Relaxed structures from a DFT study of an O vacancy near the interface of Hf0.5Zr0.5O2/SiO2 on Si(001)

They can include metastable forms and reference structures, such as a clean host or a free molecule. Learned potentials proposed many of the starting structures, and made any amorphous part.

A periodic cell (H8Hf34O259Si244Zr32), relaxed in HSE06:
577
Lattice="10.8885 10.8885 0 -10.8885 10.8885 0 1.0861 -0.355 38.0228" pbc="T T T"
O -2.562 8.106 0.218
O -8.032 13.608 0.159
O 2.856 13.606 0.16
O -2.56 18.995 0.221
Si -1.421 9.26 0.268
Si -6.855 14.732 0.295
Si 4.033 14.73 0.294
Si -1.42 20.15 0.273
Si 1.599 1.72 0.421
Si 2.013 7.049 0.379
Si -6.775 9.387 0.44
Si 4.113 9.385 0.439
Si 1.597 12.607 0.423
Si 2.014 17.939 0.38
Si -3.677 6.964 0.505
Si -3.677 17.854 0.508
Si -1.706 3.569 0.625
Si -3.379 12.679 0.581
Si 7.51 12.68 0.587
Si -1.707 14.456 0.624
Si 0.25 8.144 1.552
Si -8.055 10.939 1.631
Si 2.833 10.938 1.631
Si 0.251 19.032 1.553
Si 3.03 5.455 1.724
Si -2.403 10.898 1.719
Si 8.486 10.899 1.723
Si -5.213 13.664 1.666
Si 5.675 13.665 1.669
Si 3.03 16.343 1.723
Si -2.571 5.38 1.812
Si -5.247 8.186 1.755
Si 5.641 8.186 1.756
Si -2.571 16.268 1.812
Si 0.107 2.755 1.859
Si 0.106 13.644 1.859
Si -1.095 6.791 3.003
Si -9.356 9.53 3.006
Si 1.532 9.529 3.005
Si -6.613 12.264 2.987
Si 4.275 12.263 2.987
Si -1.094 17.678 3.003
Si 1.563 4.153 3.073
Si -6.543 6.795 3.132
Si 4.345 6.795 3.132
Si -3.85 9.566 3.053
Si 7.039 9.566 3.055
Si 1.563 15.041 3.072
Si -1.101 1.288 3.197
Si -3.961 4.104 3.166
Si -1.102 12.175 3.196
Si -3.961 14.991 3.165
Si -2.536 2.704 4.442
Si 0.218 5.485 4.446
Si -7.972 8.186 4.39
Si -2.478 8.161 4.376
Si 2.916 8.187 4.391
Si -5.254 10.912 4.389
Si 5.634 10.912 4.39
Si -7.956 13.626 4.384
Si -2.536 13.592 4.441
Si 2.932 13.625 4.384
Si 0.218 16.372 4.446
Si -2.477 19.049 4.376
Si -5.242 5.464 4.543
Si -10.628 10.833 4.501
Si 0.26 10.832 4.5
Si -5.242 16.352 4.542
Si -1.153 4.089 5.777
Si 4.255 4.079 5.809
Si -3.827 6.833 5.808
Si 1.572 6.842 5.785
Si -6.599 9.541 5.764
Si -1.148 9.494 5.801
Si 4.289 9.54 5.765
Si -3.903 12.249 5.785
Si 6.985 12.249 5.785
Si -9.279 12.258 5.791
Si 1.609 12.257 5.791
Si -1.153 14.976 5.776
Si 4.255 14.967 5.809
Si -3.827 17.721 5.808
Si 1.572 17.73 5.784
Si -1.148 20.383 5.8
Si 0.217 2.727 7.135
Si 2.914 5.471 7.141
Si -5.223 8.19 7.141
Si 5.666 8.189 7.141
Si -2.522 10.884 7.118
Si 8.367 10.883 7.118
Si -5.247 13.615 7.144
Si 0.217 13.615 7.136
Si 5.641 13.615 7.144
Si 2.914 16.359 7.141
Si -2.492 5.447 7.168
Si 0.211 8.156 7.17
Si -7.932 10.905 7.164
Si 2.956 10.904 7.164
Si -2.492 16.335 7.168
Si 0.211 19.044 7.17
Si -1.169 1.361 8.478
Si -3.885 4.081 8.501
Si 1.564 4.114 8.494
Si -6.59 6.809 8.494
Si -1.141 6.806 8.541
Si 4.299 6.809 8.494
Si -9.313 9.528 8.501
Si -3.858 9.546 8.506
Si 1.575 9.528 8.502
Si 7.031 9.546 8.505
Si -1.169 12.249 8.478
Si -6.571 12.266 8.528
Si 4.317 12.266 8.528
Si -3.885 14.97 8.501
Si 1.563 15.002 8.494
Si -1.141 17.694 8.541
Si 2.956 2.784 9.842
Si 0.172 10.869 9.831
Si 11.061 10.869 9.831
Si 2.956 13.673 9.842
Si -5.237 5.446 9.864
Si 0.214 5.442 9.89
Si 5.652 5.446 9.865
Si -7.932 8.181 9.862
Si -2.519 8.177 9.883
Si 2.957 8.182 9.862
Si 8.37 8.177 9.882
Si -5.191 10.912 9.875
Si 5.698 10.912 9.874
Si -2.536 13.596 9.859
Si 8.353 13.596 9.858
Si 0.214 16.33 9.891
Si 1.565 1.379 11.077
Si 1.564 12.268 11.077
Si -1.199 4.084 11.2
Si -3.898 6.816 11.223
Si 1.59 6.822 11.221
Si 6.991 6.817 11.223
Si -6.53 9.534 11.202
Si 4.359 9.535 11.203
Si -1.2 14.974 11.201
Si 1.59 17.71 11.222
Si 4.319 4.107 11.275
Si -1.179 9.54 11.267
Si 9.71 9.54 11.267
Si -3.858 12.249 11.291
Si 7.031 12.248 11.291
Si 4.319 14.995 11.275
Si 0.178 2.655 12.438
Si -7.918 10.974 12.405
Si 2.971 10.975 12.405
Si 0.177 13.543 12.438
Si -2.548 5.463 12.576
Si 2.97 5.52 12.611
Si -5.203 8.181 12.638
Si 0.224 8.176 12.58
Si 5.686 8.182 12.638
Si -2.549 16.354 12.578
Si 2.97 16.408 12.611
Si 0.224 19.064 12.581
Si -2.553 10.852 12.701
Si 8.336 10.852 12.701
Si -5.208 13.622 12.662
Si 5.681 13.621 12.662
Si 1.536 4.046 13.711
Si -9.217 9.607 13.748
Si 1.671 9.607 13.748
Si 1.535 14.935 13.709
Si -1.155 6.818 13.928
Si -6.607 12.206 13.93
Si -1.1 12.214 13.933
Si 4.281 12.207 13.931
Si 9.789 12.213 13.932
Si -1.156 17.709 13.932
Si -3.875 15.017 14.032
Si 7.015 15.014 14.03
Si -6.632 6.926 14.057
Si 4.257 6.927 14.055
Si -3.88 9.481 14.153
Si 7.01 9.482 14.154
Si 2.627 2.523 15.072
Si 0.047 5.183 15.066
Si 2.625 13.414 15.072
Si 0.047 16.072 15.066
Si 0.567 0.189 15.167
Si -2.161 2.97 15.194
Si -7.604 8.784 15.224
Si 3.286 8.785 15.222
Si -5.785 10.408 15.231
Si 5.104 10.409 15.231
Si 0.567 11.078 15.167
Si -2.162 13.861 15.193
Si -5.029 5.772 15.323
Si 5.858 5.775 15.326
Si -2.641 7.848 15.467
Si 8.248 7.851 15.473
O 1.567 1.401 15.601
O 1.567 12.29 15.601
O -1.046 4.088 15.668
O -1.046 14.977 15.666
O -3.819 6.768 15.771
O 7.069 6.77 15.774
H 0.83 5.809 16.153
H 0.83 16.695 16.154
O 3.052 3.328 16.417
O 3.047 14.222 16.416
O -2.714 13.1 16.529
O 8.178 13.094 16.529
O 0.331 10.262 16.571
H -5.504 10.837 16.631
H 5.384 10.836 16.631
O 0.33 21.152 16.572
O 5.126 5.42 16.737
O 2.51 8.674 16.694
O 5.133 16.299 16.735
O 2.507 19.562 16.696
O -1.965 8.108 16.95
O -1.97 19 16.959
Si 1.304 9.381 17.543
Si 1.302 20.271 17.545
O 6.477 14.443 17.919
O -4.408 14.461 17.917
Si 2.587 3.397 17.963
O -0.842 5.942 18.004
Si -3.023 13.633 18.024
Si 7.867 13.622 18.026
Si 2.586 14.288 17.963
O -0.843 16.835 18.006
O 1.07 4.006 18.083
Si 5.315 4.665 18.143
O 1.072 14.9 18.09
Si 5.319 15.544 18.141
Si -1.087 7.532 18.198
O 0.353 8.266 18.223
Si -1.09 18.424 18.206
O 0.349 19.159 18.228
O -1.664 3.507 18.502
O -1.661 14.398 18.501
O 3.826 4.221 18.637
O -8.236 12.811 18.591
O 2.654 12.81 18.585
O 3.829 15.108 18.637
Si -0.383 4.521 18.65
O -8.909 10.28 18.708
O 1.98 10.278 18.706
Si -0.383 15.415 18.653
O -3.419 12.428 18.997
O 7.479 12.415 19
O -4.948 5.577 19.319
O 5.929 5.587 19.324
Si -8.827 11.666 19.547
Si 2.062 11.666 19.541
O -1.858 7.783 19.63
O -1.857 18.672 19.642
O 0.554 1.263 19.922
O 0.554 12.154 19.913
O -4.244 10.123 20
O 6.648 10.114 20.01
O -0.165 4.754 20.225
O -0.17 15.652 20.228
Si -3.365 11.473 20.285
Si 7.525 11.465 20.292
O -1.776 11.165 20.481
O 9.115 11.159 20.497
Si -4.513 5.223 20.839
Si -4.518 16.116 20.842
O -7.959 11.509 20.894
O 2.928 11.512 20.889
Si -0.504 1.043 21.096
O -3.065 4.589 21.133
Si -0.506 11.933 21.084
O -3.07 15.474 21.12
Si -1.68 8.022 21.228
Si -1.682 18.914 21.241
Hf -4.89 8.836 21.326
Hf 5.994 8.83 21.337
O -4.537 6.7 21.529
O 6.359 6.703 21.533
O -5.611 15.085 21.487
O 5.287 15.079 21.486
O -0.509 8.977 21.611
O -0.503 19.859 21.624
O 3.255 5.793 21.727
O -3.823 12.138 21.674
O 7.061 12.132 21.677
O 3.27 16.683 21.727
Zr -1.154 4.498 21.848
Zr -1.167 15.389 21.844
O -0.852 2.434 21.927
O 4.148 8.267 21.945
O -0.855 13.324 21.914
O -6.728 8.269 21.962
O -3.028 8.598 22.035
O -1.557 6.617 22.077
O 7.861 8.604 22.051
O -1.562 17.509 22.096
O 2.852 3.182 22.217
O 1.557 7.723 22.201
O 2.859 14.075 22.219
O 1.568 18.607 22.212
Si 3.889 4.401 22.25
Si 3.9 15.29 22.252
O 0.148 0.304 22.384
Si 3.021 7.218 22.432
O 0.143 11.194 22.374
Si 3.033 18.104 22.441
O -5.448 10.283 22.623
O 5.421 10.285 22.627
Hf -7.756 11.964 22.808
Hf 3.134 11.96 22.804
O 0.4 4.83 23.201
Zr 0.688 9.252 23.164
O 0.397 15.709 23.19
Zr 0.701 20.142 23.171
Zr -3.298 6.655 23.35
O -8.293 10.001 23.322
O 2.583 10 23.317
Zr -3.303 17.558 23.373
Hf -4.304 11.778 23.569
Hf 6.58 11.766 23.572
O -6.005 12.841 23.612
O 4.884 12.838 23.611
O 1.589 1.853 23.772
O 1.589 12.743 23.762
O 3.84 4.625 23.907
O -4.411 5.048 23.889
O 3.854 15.517 23.907
O -4.421 15.939 23.875
Hf -0.451 1.572 23.992
O -2.028 4.896 23.973
Hf -0.452 12.475 23.973
O -2.479 12.906 24.04
O 8.411 12.881 24.045
O -2.032 15.798 23.979
O 3.34 7.234 24.102
O -4.992 7.63 24.126
O 5.876 7.64 24.106
O 3.358 18.117 24.109
Hf 1.844 3.857 24.235
Zr -6.436 9.227 24.178
Zr 4.434 9.231 24.18
Hf 1.851 14.749 24.222
O 0.575 7.842 24.722
O 0.59 18.745 24.73
Zr -0.473 6.037 24.81
O -2.152 7.469 24.804
O -0.26 10.674 24.787
O 10.636 10.658 24.802
Zr -0.456 16.941 24.791
O -2.161 18.363 24.838
O -4.646 10.195 24.942
O 6.234 10.185 24.948
Hf 5.037 5.954 25.046
O -7.175 11.241 25.132
O 3.707 11.237 25.129
Zr -3.378 14.542 25.076
Zr 7.512 14.519 25.077
Hf 5.05 16.836 25.056
O 0.107 3.093 25.314
O 0.116 13.99 25.303
O 1.37 5.5 25.535
O 1.394 16.395 25.507
O -4.314 12.609 25.569
O 6.57 12.598 25.57
Zr -6.353 13.113 25.774
Zr 4.535 13.108 25.77
O 2.707 13.93 25.948
O 2.705 3.034 25.955
O -5.303 14.939 25.984
O 5.594 14.933 25.984
Hf 2.143 7.345 26.077
O -7.18 8.797 26.086
O 3.684 8.8 26.09
Hf 2.161 18.228 26.083
O -4.162 6.302 26.435
O 6.704 6.294 26.379
O 3.754 6.064 26.571
O -2.261 9.815 26.576
O 8.626 9.773 26.591
O 3.777 16.958 26.585
O -1.166 6.01 26.688
O -1.098 16.909 26.665
Hf -2.61 7.648 26.798
Hf 8.306 7.601 26.846
Hf -0.353 10.503 26.835
Zr -4.062 10.687 26.814
Zr 6.829 10.652 26.819
O 1.466 0.799 26.925
O 1.225 9.136 26.94
Hf 10.539 10.458 26.851
O 1.464 11.7 26.919
O 1.28 20.028 26.945
O -2.898 3.752 26.971
Zr -7.861 10.493 26.977
Zr 3.015 10.494 26.987
O -2.901 14.666 26.976
O -0.948 1.482 27.129
O -0.941 12.412 27.122
Hf 0.926 2.737 27.224
Hf 0.931 13.644 27.21
O -6.167 11.802 27.401
O 4.697 11.806 27.402
O -4.358 8.841 27.618
O 6.529 8.816 27.627
Zr -4.357 4.943 27.967
Zr -4.394 15.838 27.953
O 1.922 6.934 28.126
O 1.927 17.786 28.126
O -0.916 18.825 28.108
O -1.043 7.886 28.167
O 7.266 12.047 28.237
O -3.606 12.069 28.237
O -0.511 3.934 28.262
O -0.49 14.843 28.271
O 2.246 3.787 28.393
O 2.253 14.677 28.396
Hf -2.008 13.433 28.468
Hf 8.875 13.408 28.468
O -5.973 14.566 28.511
O 4.917 14.572 28.532
Zr 3.343 5.504 28.567
Zr 3.386 16.368 28.573
O -2.867 17.088 28.606
Hf -1.012 5.857 28.802
Hf -0.934 16.777 28.829
O -5.62 6.405 28.927
O 5.202 6.418 28.914
O -0.308 10.339 28.923
O 10.625 10.344 28.937
O -8.109 9.728 28.96
O 2.733 9.735 28.957
Zr 0.762 8.508 29.055
Zr 0.832 19.416 29.061
Zr -5.276 12.803 29.269
Zr 5.6 12.796 29.266
O 0.915 1.882 29.433
O 0.912 12.767 29.434
Hf -5.079 8.344 29.457
Hf 5.779 8.345 29.464
O -3.59 14.382 29.488
O 7.295 14.359 29.492
O -5.457 10.479 29.705
O 5.393 10.462 29.686
O -7.142 12.404 29.962
O 3.736 12.399 29.971
O 0.129 6.939 30.194
O 0.185 17.834 30.198
Hf 2.359 2.972 30.278
O -1.635 12.779 30.346
O 9.254 12.761 30.349
Hf 2.355 13.857 30.28
O 2.91 5.098 30.453
O -3.48 8.18 30.462
O 7.381 8.225 30.465
O 2.923 15.991 30.453
Hf -7.247 10.375 30.59
Hf 3.604 10.366 30.585
Zr -0.015 11.382 30.651
Zr 10.889 11.386 30.663
O -1.362 4.66 30.829
O -1.342 15.564 30.829
O -6.442 8.485 30.965
O 4.417 8.484 30.971
O 0.863 9.359 30.958
O 0.89 20.255 30.973
O -5.046 13.42 31.331
O 5.841 13.395 31.335
Zr 7.914 14.138 31.496
Zr -2.97 14.151 31.494
O 1.974 0.86 31.676
O 1.05 3.692 31.719
O 1.957 11.743 31.677
O 1.058 14.592 31.723
Si -0.314 4.501 32.036
Si -3.169 8.411 32.03
Si 7.721 8.425 32.027
Si -0.305 15.401 32.044
O 3.494 3.378 32.155
O -3.809 4.946 32.184
Hf 0.267 7.858 32.22
O 3.497 14.265 32.151
O -3.801 15.845 32.185
Hf 0.279 18.76 32.229
O 2.398 7.214 32.336
O -1.718 7.852 32.315
O 2.411 18.108 32.333
O -1.708 18.753 32.282
O -3.417 9.963 32.382
O 7.481 9.971 32.402
O -1.012 11.013 32.364
O 9.891 11.015 32.378
Zr 2.506 5.186 32.552
Si -6.061 13.499 32.603
Si 4.823 13.487 32.604
Zr 2.52 16.079 32.554
O 0.341 5.812 32.698
O -3.085 12.606 32.711
O 7.812 12.606 32.727
O 0.349 16.712 32.706
O -7.654 9.849 32.763
O 3.21 9.844 32.765
O -4.377 7.609 32.856
O 6.521 7.617 32.856
O 4.75 5.974 33.05
Hf -6.814 7.963 33.029
Hf 4.06 7.962 33.031
Si -2.484 11.147 33.007
Si 8.419 11.149 33.022
O -6.616 12.013 32.973
O 4.257 12.007 32.979
Si -8.126 11.37 33.066
Si 2.746 11.366 33.068
O 4.746 16.854 33.05
O -1.101 3.595 33.163
Si -4.499 5.959 33.199
Si 6.394 5.97 33.198
O -1.099 14.49 33.163
O -5.46 14.211 33.94
O 5.425 14.202 33.939
O 0.303 8.712 34.015
O 0.306 19.609 34.022
O 1.942 0.784 34.388
O 1.928 11.673 34.391
O 2.445 5.237 34.506
O 2.449 16.128 34.507
O -3.689 5.856 34.609
O -2.64 10.963 34.628
O 8.266 10.965 34.642
O -3.688 16.75 34.61
Si -0.888 3.44 34.82
Si -0.889 14.329 34.821
O 3.421 7.65 34.895
O 3.432 18.539 34.893
O 0.634 2.88 35.171
O 0.633 13.772 35.173
O -1.616 7.463 35.347
O -2.079 13.391 35.335
O 8.809 13.397 35.347
O -1.61 18.351 35.346
O 3.492 2.536 35.424
O -1.246 4.909 35.377
O 3.49 13.418 35.427
O -1.25 15.796 35.382
Si 1.966 1.945 35.53
Si 2.458 6.491 35.529
Si -0.126 8.146 35.452
Si 1.963 12.833 35.532
Si -5.774 13.688 35.467
Si 5.114 13.682 35.467
Si 2.466 17.382 35.528
Si -0.122 19.037 35.457
Si -2.39 6.062 35.573
Si -3.07 12.14 35.647
O -4.679 12.473 35.607
O 6.212 12.469 35.609
Si -2.389 16.953 35.575
Si 7.822 12.142 35.655
O 0.951 7.003 35.826
O 0.959 17.897 35.826
O -0.08 9.225 36.696
O -5.45 14.688 36.715
O 5.437 14.684 36.714
O -0.078 20.115 36.701
O 1.884 1.251 36.992
O 2.89 5.92 36.988
O 1.88 12.139 36.994
O 2.895 16.811 36.988
O -3.008 5.996 37.072
O -3.008 16.889 37.073
O -2.729 11.692 37.15
O 8.157 11.693 37.158
H -0.146 3.637 37.316
H -5.043 9.605 37.252
H 5.846 9.602 37.251
H -0.145 14.525 37.315
O -6.776 7.905 37.989
O 4.114 7.902 37.988
